Relaxed point defects in ZrTi5C3 (C2/m)

Each is one defect in a periodic cell, named by the atoms that it adds and removes. Nearby atoms may have rearranged, and its site needn't be the most stable one. Unless it was free, the lattice is the bulk crystal's, which may come from another functional.

Zn in place of one Zr atom (C24Ti40ZnZr7), relaxed in r2SCAN:
72
Lattice="3.5027 7.0667 -7.223 -7.0055 0 14.446 2.7586 0 14.4491" pbc="T T T"
Ti 2.815 5.637 -2.447
Ti 0.014 4.948 -0.012
C -0.038 0.002 0.098
C 1.023 3.528 1.215
Zn -0.019 0.003 2.205
Ti 2.131 4.953 2.361
Ti -0.606 3.627 2.661
C -1.634 0.003 3.522
C 3.13 3.533 3.613
Ti -0.688 1.433 4.777
C -0.812 3.55 4.842
Ti 4.149 4.95 4.849
Ti -0.757 5.662 4.885
Zr 1.433 3.577 5.03
C 0.332 0.002 5.98
Ti -0.817 3.54 7.009
C -3.486 0.002 7.189
Ti 1.377 1.412 7.206
Ti -3.489 2.122 7.212
C 1.38 3.538 7.23
Ti 1.381 5.668 7.24
Ti -1.308 0.002 7.439
Ti 3.571 3.519 7.452
C -2.479 3.543 8.438
Zr -3.561 0.002 9.422
Zr 1.333 3.557 9.435
C -1.311 0.002 9.615
Ti -1.372 2.118 9.584
C 3.575 3.527 9.624
Ti -1.422 4.954 9.626
Ti 3.593 5.645 9.561
Ti 0.769 0.002 9.869
Ti -4.109 3.443 9.884
C -0.372 3.538 10.836
Ti -1.516 0.002 11.813
Ti 3.377 3.544 11.801
C 0.571 0.002 12.037
Ti -4.26 1.408 12.108
Ti 0.647 2.121 12.071
C -4.315 3.521 12.065
Ti 0.64 4.951 12.085
Zr -2.07 3.494 12.253
C -3.189 0.002 13.285
C 1.724 3.533 13.251
Ti 0.528 0.002 14.186
Ti -4.32 3.531 14.232
Ti -2.125 5.659 14.428
Ti -2.122 1.404 14.464
Ti 2.729 2.123 14.487
C -2.123 3.534 14.453
Ti 0.068 3.552 14.675
Ti -4.898 0.002 14.75
C -1.046 0.001 15.666
Zr -2.17 3.515 16.658
Ti 0.09 1.426 16.784
Ti -4.924 2.117 16.848
C 0.072 3.543 16.848
Ti -0.023 5.658 16.832
C -4.851 0.002 16.861
Ti -2.722 0.002 17.095
Ti -4.994 0.002 19.025
Ti -0.125 3.526 19.024
C -2.902 0.002 19.258
Ti -2.862 2.119 19.308
Zr -0.647 0.002 19.418
C -1.778 3.537 20.474
Ti -2.924 0.002 21.426
Ti -0.774 4.947 21.71
C -4.588 0.002 22.856
Ti -3.525 1.413 24.055
C -2.506 0.001 25.302
Zr -4.2 0.001 26.726

Zn in place of one Ti atom (C24Ti39ZnZr8), relaxed in r2SCAN:
72
Lattice="3.5027 7.0667 -7.223 -7.0055 0 14.446 2.7586 0 14.4491" pbc="T T T"
Ti 2.773 5.728 -2.376
C -0.003 0.004 0.006
Ti 0.022 2.135 -0.016
Ti 0.004 4.958 -0.004
C 1.052 3.543 1.189
Zr -0.043 0.034 2.207
Zr -0.041 7.057 2.213
Ti 2.125 4.946 2.374
Ti -0.591 3.512 2.642
Ti 4.278 7.061 2.655
C -1.742 7.06 3.619
Ti 1.99 7.066 4.579
C -0.82 3.519 4.823
Zn -0.766 1.429 4.884
Ti 4.131 4.949 4.862
Ti -0.717 5.655 4.855
Zr 1.42 3.471 5
C 0.35 0.001 6.027
Ti -0.837 3.524 6.995
C -3.48 0.024 7.223
C 1.344 3.509 7.204
Ti -3.514 4.943 7.245
Ti 1.372 5.651 7.214
Ti 1.423 1.398 7.266
Ti 3.556 3.528 7.446
Ti -1.311 7.054 7.444
Ti -1.295 0.002 7.473
C -2.463 3.536 8.434
C 2.411 7.05 8.405
Zr 1.323 3.532 9.421
C -1.302 0.004 9.629
Ti -1.397 2.126 9.614
C 3.566 3.538 9.632
Ti -1.388 4.965 9.597
Ti 3.479 5.639 9.563
Ti -4.114 3.541 9.876
Ti 0.772 7.057 9.867
C -0.371 3.534 10.84
C 4.496 7.041 10.82
Ti 3.375 3.544 11.802
C -4.314 3.561 12.047
C 0.568 0.001 12.054
Ti -4.239 1.43 12.079
Ti 0.644 2.12 12.079
Ti 0.649 4.957 12.078
Zr -2.075 3.551 12.243
C -3.16 0.004 13.248
C 1.723 3.533 13.247
Ti 0.573 0.003 14.219
Ti -4.31 3.557 14.212
Ti 0.579 7.061 14.225
C -2.113 3.544 14.447
Ti -2.126 1.418 14.457
Ti -2.089 5.649 14.468
Ti 0.082 3.535 14.682
C -1.061 7.052 15.666
Zr -2.152 3.543 16.664
C -4.806 0.021 16.842
Ti -0.036 1.408 16.774
Ti -4.818 2.126 16.755
Ti 0.017 5.647 16.819
C 0.096 3.511 16.873
C -3.868 3.541 18.057
Ti -5.002 0.012 19.029
Ti -0.13 3.512 19.044
C -2.928 0.005 19.269
Ti -2.858 2.123 19.302
Zr -0.695 0.028 19.466
Zr -0.687 7.056 19.469
C -1.79 3.544 20.479
Ti -0.801 2.132 21.726
Ti -3.495 1.419 24.04

Zn in place of one C atom (C23Ti40ZnZr8), relaxed in r2SCAN:
72
Lattice="3.5027 7.0667 -7.223 -7.0055 0 14.446 2.7586 0 14.4491" pbc="T T T"
C 3.498 7.063 -7.196
Ti 2.658 5.582 -2.476
Ti 0.003 2.121 0.007
Ti 2.089 6.992 0.331
C 1.044 3.524 1.203
Zr -0.015 0.011 2.249
Ti 2.076 4.936 2.427
C 2.171 7.059 2.449
Ti -0.629 3.555 2.628
Ti 4.262 7.036 2.66
C 3.109 3.5 3.639
C -1.742 7.058 3.662
Ti -1.082 1.59 4.558
C -0.839 3.604 4.817
C 4.075 7.061 4.836
Ti 4.1 4.94 4.875
Ti -0.696 5.665 4.875
Zr 1.394 3.35 5.035
Zn 0.361 0.406 5.913
Ti -0.793 3.47 6.994
C 1.403 3.572 7.234
Ti -3.504 4.942 7.247
Ti 1.383 5.658 7.178
Ti -1.315 7.063 7.434
Ti 1.604 1.525 7.535
Ti 3.596 3.52 7.476
C -2.441 3.511 8.412
C 2.422 7.049 8.373
Zr -3.572 0.015 9.466
Zr 1.349 3.57 9.454
Ti 3.494 5.634 9.542
Ti -1.379 2.114 9.624
Ti -1.348 4.934 9.561
C -1.258 7.059 9.559
C 3.594 3.533 9.652
Ti 0.829 7.047 9.819
Ti -4.1 3.512 9.869
C 4.435 7.016 10.733
C -0.367 3.522 10.844
Ti -1.333 6.978 11.655
Ti -1.508 0.014 11.815
Ti 3.369 3.52 11.812
C 0.649 7.063 12.008
Ti -4.236 1.422 12.099
Ti 0.643 2.114 12.085
C -4.317 3.518 12.052
Ti 0.676 4.939 12.063
Zr -2.075 3.588 12.248
Zr 2.843 7.034 12.27
C -3.153 0.025 13.254
C 1.722 3.526 13.257
Ti 0.576 0.006 14.216
Ti -4.306 3.578 14.224
Ti -2.123 1.424 14.443
C -2.117 3.537 14.454
Ti 2.735 4.939 14.483
Ti -2.052 5.622 14.533
Ti 0.067 3.535 14.676
C -1.016 7.006 15.737
Zr -2.187 3.551 16.663
Ti -0.046 1.419 16.767
Ti -4.842 2.116 16.768
C 0.049 3.536 16.829
Ti 0.039 5.638 16.861
Ti -0.173 3.588 19.014
Ti -2.801 2.112 19.278
Zr -0.696 7.051 19.491
C -1.789 3.544 20.482
Ti -2.953 0 21.433
C -0.784 0 21.704
Ti -0.765 2.123 21.68
Ti -3.488 1.42 24.095
